Relaxed structures from a DFT study of interstitial H in amorphous In-Ga-Zn oxide (In:Ga:Zn = 2:2:1)

They can include metastable forms and reference structures, such as a clean host or a free molecule. Learned potentials proposed many of the starting structures, and made any amorphous part.

A periodic cell (Ga28HIn28O98Zn14, charge +1), relaxed in HSE06:
169
Lattice="12.9777 0 0 0 12.9777 0 0 0 12.9777" pbc="T T T"
O 5.191 5.687 0.071
O 7.802 7.743 0.076
Ga 9.245 10.679 0.083
Ga 6.193 11.055 0.214
Zn 4.852 3.667 0.37
Zn 2.12 2.389 0.539
In 3.318 6.575 0.461
O 6.011 12.857 0.461
In 12.681 10.092 0.575
O 9.457 3.713 0.695
In 10.907 5.158 0.674
Ga 9.576 7.812 0.744
O 1.829 9.953 0.901
O 3.285 0.949 1.046
O 4.678 10.239 1.046
O 9.06 0.656 1.125
O 12.707 12.226 1.132
O 10.23 9.51 1.165
O 7.743 10.765 1.18
In 6.503 6.743 1.421
Ga 0.517 6.857 1.587
O 12.57 8.398 1.839
O 12.466 5.4 2.006
O 9.825 6.473 1.983
O 4.645 7.478 2.031
In 7.259 0.156 2.176
In 9.643 2.297 2.219
O 1.653 3.215 2.257
O 4.653 3.551 2.316
O 2.172 6.41 2.257
O 7.149 5.064 2.457
O 11.594 2.702 2.644
Ga 4.705 9.233 2.616
Zn 3.821 0.24 2.678
Ga 2.003 10.303 2.736
Ga 0.058 3.889 2.815
Zn 8.066 9.781 2.949
O 7.656 2.229 2.956
Ga 6.334 3.568 3.05
O 7.463 7.787 2.993
Ga 12.593 12.304 3.007
O 0.271 10.57 3.214
O 5.603 0.192 3.392
Ga 3.139 3.299 3.353
In 11.416 9.404 3.418
O 2.869 11.729 3.514
O 10.963 11.658 3.494
In 8.654 6.043 3.597
O 3.095 9.061 3.551
O 8.075 11.863 3.732
O 5.962 9.793 3.774
In 3.238 6.755 3.933
O 0.186 0.665 4.105
O 3.372 1.672 4.223
O 9.535 9.283 4.159
O 9.857 1.264 4.39
O 12.935 3.915 4.648
Ga 9.654 12.355 4.56
In 11.768 2.054 4.716
O 9.127 4.27 4.719
O 2.932 4.569 4.657
O 6.061 3.336 4.885
Zn 6.519 11.419 4.852
O 5.006 6.672 5.024
In 6.615 8.067 5.033
O 12.269 8.249 5.019
Zn 1.777 1.025 5.142
In 5.238 1.22 5.2
In 8.209 2.482 5.175
In 3.42 11.079 5.425
O 8.155 6.741 5.485
O 2.311 7.244 5.71
Zn 5.27 4.89 5.863
Ga 0.93 8.377 5.919
O 7.214 0.928 5.959
Zn 9.191 9.867 5.983
O 5.148 12.157 5.979
O 7.227 9.823 6.112
O 1.518 10.078 6.213
Ga 12.327 4.579 6.269
O 9.726 11.73 6.288
Ga 2.336 4.023 6.401
O 2.268 12.607 6.422
O 10.969 5.791 6.547
O 11.578 2.905 6.64
Ga 11.432 7.571 6.557
O 1.692 2.288 6.725
In 8.823 5.212 6.676
O 4.155 9.584 6.693
Zn 3.946 7.485 6.79
O 12.042 12.919 7.014
H 10.034 3.008 7.078
O 3.91 4.438 7.225
O 0.899 4.975 7.171
O 10.11 8.629 7.202
In 0.574 11.639 7.235
O 9.056 3.139 7.255
O 4.833 1.57 7.353
O 5.832 7.638 7.399
O 6.58 4.795 7.523
O 0.055 7.766 7.475
In 6.576 0.338 7.842
In 6.02 9.732 7.829
Ga 10.332 12.565 7.912
In 2.973 0.914 8.032
In 12.579 1.766 8.108
In 2.795 9.761 8.29
In 5.273 3.33 8.476
Ga 6.562 6.393 8.478
O 8.449 6.374 8.464
O 8.543 12.962 8.538
O 2.901 7.611 8.649
In 1.159 6.441 8.684
Ga 9.178 8.122 8.65
O 10.751 1.161 8.931
O 0.977 10.49 8.943
O 6.3 11.558 8.937
O 1.119 0.515 9.024
O 3.389 11.945 8.989
O 7.803 9.253 9.113
O 6.804 2.006 9.303
In 8.962 2.162 9.256
O 10.47 11.193 9.296
O 4.548 9.614 9.474
O 3.139 2.462 9.646
O 12.897 2.976 9.783
In 8.324 11.293 9.886
O 10.128 3.818 10.054
O 4.931 4.564 10.113
O 10.03 7.459 10.101
Zn 9.386 5.58 10.208
O 6.096 7.115 10.204
Zn 4.162 7.845 10.216
Ga 4.82 11.38 10.216
O 1.913 5.207 10.306
O 12.786 6.743 10.327
In 1.705 11.89 10.314
Zn 1.418 1.99 10.444
Ga 3.274 4.017 10.649
O 4.932 0.159 10.929
Ga 11.373 11.064 10.857
Ga 11.529 3.057 10.987
Ga 11.508 7.789 11.103
In 7.265 8.625 11.203
Zn 6.105 5.454 11.339
O 12.919 11.969 11.35
O 8.652 2.034 11.428
In 6.649 1.103 11.464
O 7.976 5.108 11.47
Ga 0.553 5.524 11.515
O 8.93 9.855 11.452
O 6.035 10.332 11.534
O 8.106 12.532 11.548
O 12.015 9.482 11.626
O 3.236 11.256 11.652
O 11.243 1.492 12.087
O 3.593 8.151 12.065
O 1.133 1.364 12.217
O 12.228 4.366 12.156
Ga 9.557 0.571 12.298
Ga 8.153 3.559 12.386
O 10.518 11.855 12.373
O 3.12 3.791 12.478
Zn 4.032 0.083 12.607
Ga 12.643 0.353 12.6
O 10.829 6.976 12.612
O 6.459 2.846 12.689
Ga 3.319 9.812 12.776
O 1.232 6.556 12.867

A periodic cell (Ga28HIn28O98Zn14, charge +1), relaxed in r2SCAN:
169
Lattice="12.9777 0 0 0 12.9777 0 0 0 12.9777" pbc="T T T"
Ga 9.248 10.767 0.096
O 5.29 5.651 0.153
O 7.724 7.821 0.198
Ga 6.188 11.076 0.224
Zn 4.882 3.622 0.416
O 5.98 12.878 0.431
Zn 2.116 2.511 0.501
In 3.296 6.405 0.456
In 10.848 5.197 0.597
In 12.822 10.128 0.609
Ga 9.54 7.894 0.714
O 9.382 3.781 0.761
O 1.938 9.879 0.903
O 3.431 1.182 0.969
O 9.081 0.756 1.142
O 4.797 10.104 1.065
O 12.779 12.276 1.131
O 7.752 10.904 1.204
O 10.122 9.564 1.262
In 6.457 6.79 1.541
Ga 0.483 6.813 1.572
O 12.488 8.337 1.729
O 12.368 5.381 1.985
O 9.727 6.554 1.97
In 7.266 0.197 2.143
O 4.521 7.384 2.081
O 1.679 3.256 2.234
In 9.645 2.404 2.345
O 2.096 6.313 2.281
O 4.676 3.643 2.363
O 11.721 2.539 2.532
Zn 3.709 0.336 2.611
O 7.117 5.226 2.721
Ga 4.923 9.163 2.716
Ga 2.112 10.273 2.729
Ga 0.034 3.862 2.754
Zn 8.178 9.914 2.927
O 7.563 2.218 2.954
O 0.307 10.473 3.043
Ga 12.646 12.24 3.01
Ga 6.34 3.613 3.135
O 6.73 8.443 3.115
O 5.528 0.167 3.313
In 11.39 9.315 3.337
Ga 3.136 3.335 3.36
H 5.308 11.558 3.422
O 11.019 11.518 3.514
O 2.763 11.829 3.465
In 8.965 5.687 3.612
O 3.205 9.077 3.616
O 8.11 11.811 3.745
O 5.359 10.645 3.842
In 3.254 6.754 3.899
O 9.481 9.079 4.112
O 0.191 0.558 4.171
O 3.38 1.68 4.19
O 9.537 3.803 4.165
O 9.901 1.144 4.365
O 12.956 3.929 4.589
Ga 9.727 12.289 4.56
In 11.786 2.04 4.666
O 2.996 4.563 4.701
O 6.124 3.321 4.971
O 12.254 8.194 4.964
Zn 1.811 0.968 5.122
O 5.004 6.62 5.093
Zn 6.763 11.527 5.144
In 5.259 1.21 5.168
In 8.311 2.392 5.231
In 6.722 7.831 5.228
In 3.573 11.019 5.304
O 8.222 6.39 5.392
O 2.309 7.196 5.698
O 7.253 0.756 5.854
Zn 5.228 4.824 5.918
Ga 0.924 8.334 5.874
Zn 9.236 9.799 5.91
O 7.239 9.736 6.038
O 5.213 12.176 6.134
Ga 12.313 4.505 6.238
O 1.558 10.022 6.153
O 9.726 11.637 6.288
Ga 2.335 4.007 6.416
O 2.349 12.541 6.378
O 10.916 5.711 6.469
Ga 11.415 7.49 6.5
O 11.658 2.824 6.594
O 1.753 2.245 6.706
O 4.215 9.531 6.663
Zn 3.963 7.44 6.778
In 8.81 5.107 6.926
O 12.042 12.852 7.035
O 10.058 8.527 7.129
In 0.61 11.592 7.146
O 8.79 3.102 7.152
O 0.874 4.944 7.154
O 4.853 1.621 7.315
O 3.868 4.472 7.302
O 5.932 7.629 7.386
O 0.022 7.736 7.431
O 6.529 4.825 7.607
In 6.557 0.327 7.812
In 6.036 9.738 7.835
Ga 10.356 12.531 7.93
In 3.017 0.875 7.99
In 12.594 1.738 8.088
In 2.822 9.76 8.232
In 5.246 3.327 8.542
O 8.425 6.41 8.541
O 8.558 12.955 8.488
In 1.163 6.431 8.638
Ga 6.522 6.386 8.58
O 2.933 7.586 8.608
Ga 9.192 8.154 8.661
O 0.994 10.481 8.912
O 1.182 0.537 9.027
O 10.782 1.128 8.983
O 6.325 11.55 8.958
O 3.424 11.915 8.974
In 8.987 2.201 9.102
O 7.82 9.279 9.122
O 6.796 1.979 9.305
O 10.48 11.163 9.327
O 4.561 9.583 9.474
O 3.228 2.51 9.698
O 12.932 2.992 9.75
O 10.147 3.867 9.931
In 8.339 11.309 9.905
O 10.081 7.502 10.085
O 4.958 4.656 10.15
Zn 9.442 5.623 10.248
Zn 4.125 7.82 10.219
Ga 4.832 11.359 10.229
O 1.9 5.219 10.28
O 12.801 6.802 10.306
O 6.091 7.143 10.263
In 1.74 11.872 10.302
Zn 1.468 2.019 10.408
Ga 3.296 4.094 10.677
O 4.93 0.167 10.883
Ga 11.518 3.06 10.901
Ga 11.409 11.116 10.889
Ga 11.54 7.854 11.108
In 7.25 8.641 11.244
In 6.674 1.113 11.401
O 8.696 2.079 11.374
Zn 6.149 5.475 11.416
O 12.961 12.024 11.358
O 8.037 5.158 11.509
Ga 0.525 5.54 11.474
O 8.94 9.839 11.514
O 6.052 10.364 11.532
O 8.143 12.549 11.578
O 12.045 9.532 11.675
O 3.286 11.214 11.678
O 11.274 1.542 12.07
O 12.161 4.407 12.079
O 3.641 8.046 12.079
O 1.178 1.437 12.209
Ga 9.585 0.647 12.315
Ga 8.164 3.559 12.373
O 10.548 11.909 12.397
O 3.135 4.016 12.544
Zn 4.056 0.146 12.571
Ga 12.681 0.424 12.612
O 6.46 2.852 12.644
O 10.759 7.032 12.581
Ga 3.428 9.725 12.784
O 1.2 6.532 12.853

A periodic cell (Ga28HIn28O98Zn14, charge +1), relaxed in HSE06:
169
Lattice="12.9777 0 0 0 12.9777 0 0 0 12.9777" pbc="T T T"
O 5.247 5.673 0.134
Ga 9.24 10.736 0.101
O 7.698 7.789 0.182
Ga 6.192 11.095 0.22
Zn 4.876 3.647 0.397
Zn 2.118 2.476 0.506
In 3.297 6.476 0.473
O 5.981 12.889 0.45
In 10.858 5.187 0.6
In 12.872 10.143 0.603
O 9.395 3.776 0.743
Ga 9.508 7.854 0.715
O 1.961 9.905 0.92
O 3.344 1.08 0.99
O 9.076 0.764 1.144
O 4.808 10.116 1.068
O 12.765 12.264 1.125
O 7.747 10.925 1.195
O 10.028 9.521 1.299
In 6.442 6.781 1.53
Ga 0.48 6.834 1.566
O 12.493 8.369 1.719
O 12.383 5.391 1.966
O 9.715 6.519 1.967
In 7.272 0.194 2.148
O 4.538 7.394 2.078
O 1.682 3.269 2.235
In 9.638 2.408 2.335
O 4.682 3.606 2.346
O 2.1 6.386 2.282
O 11.707 2.569 2.531
Zn 3.732 0.325 2.643
O 7.097 5.216 2.693
Ga 4.943 9.171 2.716
Ga 0.039 3.875 2.751
Ga 2.129 10.274 2.756
O 7.567 2.211 2.941
Zn 8.232 9.903 2.902
Ga 12.655 12.241 3.008
Ga 6.34 3.594 3.121
O 6.743 8.441 3.113
O 0.325 10.482 3.052
O 5.551 0.164 3.336
Ga 3.144 3.333 3.355
In 11.415 9.322 3.351
H 5.318 11.552 3.438
O 11.036 11.518 3.516
O 2.784 11.814 3.51
In 8.93 5.669 3.595
O 3.227 9.067 3.605
O 8.128 11.812 3.74
In 3.254 6.774 3.907
O 5.366 10.644 3.852
O 9.508 3.8 4.145
O 9.52 9.09 4.125
O 0.195 0.575 4.154
O 3.401 1.689 4.198
O 9.914 1.149 4.371
In 11.792 2.053 4.645
O 12.933 3.946 4.579
Ga 9.739 12.293 4.553
O 2.994 4.575 4.681
O 6.132 3.326 4.956
O 12.268 8.206 4.981
Zn 1.821 0.97 5.123
O 5.01 6.641 5.085
Zn 6.777 11.514 5.131
In 5.276 1.219 5.177
In 8.327 2.397 5.235
In 6.727 7.839 5.217
In 3.594 11.046 5.337
O 8.213 6.384 5.373
O 2.317 7.221 5.695
O 7.258 0.79 5.869
Zn 5.249 4.84 5.903
Ga 0.929 8.345 5.899
Zn 9.246 9.792 5.92
O 7.241 9.723 6.045
O 5.242 12.187 6.132
Ga 12.332 4.499 6.247
O 1.562 10.027 6.187
O 9.728 11.637 6.276
Ga 2.355 4.013 6.407
O 2.354 12.549 6.393
O 10.931 5.707 6.475
Ga 11.423 7.487 6.505
O 11.702 2.805 6.579
O 1.789 2.256 6.686
O 4.216 9.558 6.683
Zn 3.963 7.465 6.776
In 8.821 5.133 6.919
O 8.809 3.137 7.14
O 0.895 4.953 7.149
O 10.067 8.517 7.143
O 12.041 12.81 7.071
In 0.634 11.6 7.173
O 4.861 1.613 7.326
O 3.896 4.462 7.278
O 5.928 7.64 7.383
O 0.027 7.719 7.438
O 6.54 4.843 7.609
In 6.556 0.317 7.809
In 6.041 9.737 7.841
Ga 10.334 12.502 7.928
In 3.007 0.904 7.996
In 12.548 1.703 8.098
In 2.827 9.765 8.246
In 5.269 3.333 8.515
O 8.431 6.422 8.535
O 8.538 12.914 8.482
In 1.166 6.429 8.649
Ga 6.533 6.405 8.57
O 2.92 7.597 8.614
Ga 9.203 8.162 8.68
O 10.732 1.119 8.946
O 1.014 10.482 8.924
O 1.163 0.527 9.01
O 6.314 11.543 8.954
O 3.413 11.94 8.987
In 8.977 2.212 9.087
O 7.82 9.274 9.132
O 6.812 1.981 9.283
O 10.465 11.158 9.35
O 4.556 9.596 9.473
O 3.194 2.49 9.672
O 12.889 2.961 9.739
O 10.128 3.855 9.946
In 8.326 11.31 9.912
O 4.954 4.614 10.14
O 10.107 7.49 10.08
Zn 4.118 7.838 10.222
Ga 4.824 11.376 10.223
O 1.892 5.193 10.273
Zn 9.429 5.621 10.251
O 12.828 6.816 10.332
O 6.083 7.142 10.256
In 1.732 11.88 10.298
Zn 1.436 2.014 10.396
Ga 3.292 4.06 10.659
O 4.948 0.169 10.902
Ga 11.501 3.056 10.912
Ga 11.397 11.105 10.906
Ga 11.545 7.844 11.127
In 7.217 8.648 11.248
In 6.677 1.131 11.387
O 8.689 2.073 11.373
Zn 6.131 5.462 11.402
O 12.956 12.006 11.361
O 8.02 5.152 11.503
Ga 0.538 5.533 11.479
O 8.903 9.833 11.517
O 6.027 10.361 11.542
O 8.124 12.558 11.565
O 12.027 9.527 11.709
O 3.272 11.226 11.67
O 11.258 1.52 12.058
O 12.158 4.411 12.07
O 3.622 8.081 12.081
O 1.142 1.442 12.198
Ga 9.566 0.637 12.318
Ga 8.167 3.557 12.363
O 10.521 11.891 12.402
O 3.135 3.936 12.509
Zn 4.066 0.132 12.585
Ga 12.671 0.414 12.604
O 6.457 2.866 12.622
O 10.746 7.017 12.587
Ga 3.441 9.758 12.789
O 1.218 6.516 12.862

A periodic cell (Ga28HIn28O98Zn14, charge +1), relaxed in r2SCAN:
169
Lattice="12.9777 0 0 0 12.9777 0 0 0 12.9777" pbc="T T T"
O 5.21 5.698 0.091
O 7.805 7.787 0.111
Ga 9.249 10.736 0.109
Ga 6.19 11.089 0.238
Zn 4.86 3.682 0.389
Zn 2.14 2.432 0.53
In 3.307 6.541 0.456
O 6.01 12.896 0.464
In 10.924 5.186 0.631
In 12.701 10.131 0.614
O 9.468 3.751 0.701
Ga 9.595 7.853 0.735
O 1.855 9.944 0.909
O 3.33 1.007 1.038
O 4.69 10.245 1.063
O 12.75 12.288 1.138
O 9.101 0.771 1.186
O 10.23 9.553 1.201
O 7.744 10.808 1.214
In 6.51 6.748 1.446
Ga 0.509 6.85 1.592
O 12.541 8.375 1.812
O 12.469 5.378 1.995
O 9.883 6.514 1.961
O 4.634 7.468 2.078
In 7.304 0.139 2.186
O 1.671 3.216 2.243
O 4.631 3.591 2.326
O 2.165 6.416 2.266
In 9.598 2.484 2.367
O 7.167 5.006 2.377
Zn 3.85 0.237 2.65
O 11.676 2.58 2.572
Ga 4.721 9.233 2.633
Ga 2.02 10.33 2.736
Ga 0.045 3.845 2.778
O 7.539 2.159 2.968
O 7.52 7.716 3.032
Zn 8.069 9.764 2.969
Ga 12.587 12.313 3.006
Ga 6.313 3.563 3.051
O 0.259 10.555 3.135
O 5.602 0.055 3.411
Ga 3.129 3.301 3.363
In 11.385 9.382 3.388
In 8.731 5.893 3.524
O 10.97 11.622 3.514
O 2.826 11.792 3.514
O 3.126 9.128 3.612
O 6.022 9.761 3.758
O 8.097 11.821 3.762
In 3.262 6.737 3.935
O 0.2 0.619 4.155
O 3.404 1.669 4.217
O 9.383 3.954 4.155
O 9.516 9.231 4.193
O 9.861 1.214 4.431
O 12.946 3.904 4.622
Ga 9.668 12.335 4.59
In 11.766 2.041 4.686
O 2.932 4.573 4.664
Zn 6.504 11.405 4.823
O 6.113 3.378 4.912
In 6.687 7.989 5.035
O 12.264 8.219 4.986
Zn 1.81 1 5.124
In 8.231 2.491 5.149
O 5.023 6.659 5.051
In 5.268 1.194 5.184
O 8.09 6.426 5.421
In 3.436 11.045 5.395
O 2.318 7.226 5.719
Zn 5.313 4.899 5.904
Ga 0.925 8.357 5.895
O 7.237 0.926 5.955
Zn 9.195 9.887 5.99
O 5.176 12.123 6.018
O 7.246 9.751 6.115
Ga 12.317 4.58 6.224
O 1.512 10.063 6.181
O 9.739 11.718 6.331
Ga 2.341 4.028 6.4
O 2.287 12.588 6.415
O 10.92 5.766 6.505
Ga 11.411 7.553 6.522
O 11.558 2.917 6.623
O 1.694 2.283 6.72
O 4.164 9.559 6.689
Zn 3.964 7.473 6.792
In 8.795 5.235 6.882
H 10.096 3.036 6.987
O 12.048 12.947 7.011
O 9.085 3.172 7.148
O 3.914 4.46 7.237
O 0.882 4.967 7.152
O 10.058 8.575 7.165
In 0.561 11.627 7.195
O 4.841 1.574 7.331
O 5.844 7.61 7.428
O 0.029 7.76 7.452
O 6.601 4.783 7.597
In 6.581 0.332 7.836
In 6.027 9.729 7.831
Ga 10.354 12.597 7.934
In 2.992 0.898 8.018
In 12.627 1.801 8.076
In 2.798 9.77 8.286
In 5.243 3.315 8.511
O 8.562 0.025 8.558
Ga 6.503 6.378 8.572
O 8.405 6.428 8.569
O 2.912 7.614 8.646
In 1.162 6.446 8.657
Ga 9.177 8.17 8.678
O 10.781 1.216 8.93
O 0.967 10.506 8.934
O 1.15 0.556 9.039
O 6.318 11.566 8.955
O 3.406 11.941 8.986
O 7.806 9.292 9.141
O 6.808 2.019 9.309
In 8.965 2.184 9.258
O 10.486 11.22 9.316
O 4.558 9.615 9.487
O 3.206 2.511 9.646
O 12.939 3.033 9.753
In 8.337 11.327 9.921
O 10.138 3.871 9.997
O 4.953 4.65 10.106
O 10.083 7.503 10.087
Zn 4.144 7.848 10.229
Ga 4.831 11.385 10.227
O 1.931 5.236 10.292
Zn 9.431 5.641 10.283
O 12.809 6.78 10.312
O 6.076 7.15 10.268
In 1.712 11.909 10.315
Zn 1.458 2.041 10.425
Ga 3.301 4.074 10.661
O 4.934 0.185 10.913
Ga 11.541 3.079 10.933
Ga 11.385 11.115 10.89
Ga 11.553 7.846 11.098
In 7.266 8.657 11.233
O 8.67 2.073 11.437
Zn 6.13 5.472 11.379
O 12.933 12.025 11.361
In 6.665 1.113 11.491
O 8.004 5.151 11.504
Ga 0.561 5.546 11.495
O 8.958 9.875 11.486
O 6.047 10.378 11.547
O 12.049 9.531 11.642
O 8.144 12.555 11.61
O 3.254 11.269 11.66
O 11.273 1.535 12.055
O 12.232 4.386 12.114
O 3.615 8.147 12.08
O 1.184 1.406 12.198
Ga 9.589 0.642 12.371
Ga 8.157 3.586 12.415
O 10.545 11.9 12.421
O 3.125 3.885 12.501
Zn 4.031 0.125 12.585
Ga 12.674 0.418 12.611
O 10.825 7.012 12.574
O 6.452 2.883 12.68
Ga 3.337 9.813 12.78
O 1.221 6.571 12.862

A periodic cell (Ga28HIn28O98Zn14, charge +1), relaxed in HSE06:
169
Lattice="12.9777 0 0 0 12.9777 0 0 0 12.9777" pbc="T T T"
O 5.182 5.705 0.088
O 7.798 7.77 0.099
Ga 9.256 10.706 0.107
Ga 6.204 11.099 0.234
Zn 4.854 3.688 0.385
Zn 2.144 2.39 0.538
In 3.328 6.614 0.483
O 6.027 12.9 0.477
In 10.937 5.181 0.631
In 12.723 10.124 0.618
O 9.477 3.757 0.683
Ga 9.585 7.828 0.735
O 1.862 9.963 0.921
O 3.297 0.943 1.057
O 4.694 10.268 1.061
O 12.728 12.266 1.131
O 9.094 0.788 1.182
O 10.212 9.521 1.2
O 7.753 10.801 1.2
In 6.516 6.742 1.436
Ga 0.523 6.852 1.597
O 12.557 8.384 1.818
O 12.488 5.376 1.977
O 9.876 6.487 1.953
O 4.666 7.491 2.052
In 7.31 0.155 2.188
O 1.673 3.212 2.25
In 9.595 2.496 2.349
O 4.636 3.563 2.324
O 2.184 6.458 2.277
O 7.15 5.006 2.369
O 11.664 2.601 2.571
Ga 4.731 9.246 2.623
Zn 3.855 0.229 2.679
Ga 0.05 3.847 2.777
Ga 2.029 10.321 2.755
O 7.548 2.165 2.959
Ga 6.314 3.556 3.047
O 7.531 7.7 3.023
Zn 8.089 9.766 2.957
Ga 12.59 12.312 3.005
O 0.27 10.56 3.142
O 5.621 0.082 3.422
Ga 3.133 3.302 3.364
In 11.405 9.387 3.403
In 8.719 5.874 3.508
O 10.984 11.617 3.524
O 2.856 11.76 3.545
O 3.138 9.1 3.585
O 6.047 9.756 3.734
O 8.104 11.838 3.748
In 3.254 6.755 3.956
O 0.188 0.634 4.145
O 9.368 3.943 4.123
O 3.411 1.675 4.23
O 9.535 9.242 4.181
O 9.867 1.214 4.436
O 12.926 3.915 4.616
Ga 9.675 12.334 4.582
In 11.756 2.058 4.669
O 2.926 4.582 4.655
Zn 6.488 11.415 4.78
O 6.124 3.385 4.904
O 5.024 6.682 5.046
In 6.699 7.983 5.004
O 12.269 8.233 5.007
Zn 1.799 1.019 5.132
In 8.238 2.49 5.134
In 5.271 1.205 5.196
O 8.082 6.404 5.403
In 3.429 11.079 5.441
O 2.319 7.253 5.725
Zn 5.335 4.915 5.898
Ga 0.923 8.372 5.922
O 7.228 0.963 5.971
Zn 9.188 9.875 5.985
O 5.184 12.132 6.002
O 7.237 9.714 6.11
Ga 12.331 4.571 6.237
O 1.507 10.075 6.198
O 9.728 11.712 6.319
Ga 2.354 4.034 6.399
O 2.278 12.605 6.429
O 10.93 5.761 6.506
Ga 11.416 7.548 6.532
O 11.579 2.903 6.616
O 1.71 2.297 6.713
O 4.154 9.588 6.713
Zn 3.958 7.499 6.801
In 8.8 5.257 6.884
H 10.088 3.053 6.976
O 12.043 12.906 7.047
O 9.091 3.202 7.126
O 3.937 4.447 7.218
O 0.897 4.981 7.151
O 10.055 8.562 7.166
In 0.577 11.631 7.221
O 4.843 1.566 7.345
O 5.821 7.616 7.452
O 0.028 7.749 7.463
O 6.61 4.801 7.605
In 6.585 0.335 7.837
In 6.031 9.724 7.828
Ga 10.333 12.571 7.931
In 2.982 0.922 8.024
In 12.591 1.771 8.085
In 2.807 9.776 8.311
In 5.262 3.32 8.492
Ga 6.508 6.392 8.577
O 8.406 6.441 8.565
O 8.546 12.976 8.557
In 1.164 6.447 8.672
O 2.896 7.628 8.663
Ga 9.185 8.179 8.691
O 10.74 1.208 8.895
O 0.987 10.507 8.944
O 6.309 11.562 8.937
O 1.139 0.55 9.027
O 3.397 11.961 8.997
O 7.806 9.289 9.148
O 6.821 2.024 9.29
In 8.958 2.182 9.257
O 10.468 11.214 9.332
O 4.56 9.629 9.49
O 3.18 2.496 9.627
O 12.905 2.998 9.747
In 8.323 11.327 9.926
O 10.124 3.859 10.008
O 4.951 4.62 10.098
O 10.118 7.489 10.066
Zn 4.145 7.867 10.237
Ga 4.83 11.403 10.216
O 1.926 5.209 10.29
Zn 9.422 5.638 10.281
O 12.846 6.8 10.341
O 6.074 7.15 10.277
In 1.704 11.92 10.315
Zn 1.436 2.034 10.424
Ga 3.302 4.045 10.648
O 4.954 0.183 10.93
Ga 11.531 3.079 10.943
Ga 11.373 11.108 10.898
Ga 11.56 7.84 11.109
In 7.247 8.665 11.239
O 12.921 12.019 11.345
O 8.665 2.068 11.431
Zn 6.113 5.461 11.377
In 6.668 1.12 11.495
O 7.99 5.144 11.494
Ga 0.582 5.545 11.508
O 8.935 9.871 11.481
O 6.041 10.379 11.552
O 8.132 12.564 11.595
O 12.035 9.529 11.666
O 3.24 11.287 11.656
O 11.262 1.522 12.049
O 12.232 4.395 12.103
O 3.6 8.183 12.085
O 1.162 1.39 12.196
Ga 9.576 0.634 12.37
Ga 8.162 3.584 12.402
O 10.524 11.892 12.417
O 3.138 3.788 12.466
Zn 4.039 0.106 12.6
Ga 12.66 0.401 12.603
O 10.817 6.999 12.571
O 6.456 2.89 12.666
Ga 3.338 9.848 12.785
O 1.255 6.549 12.881
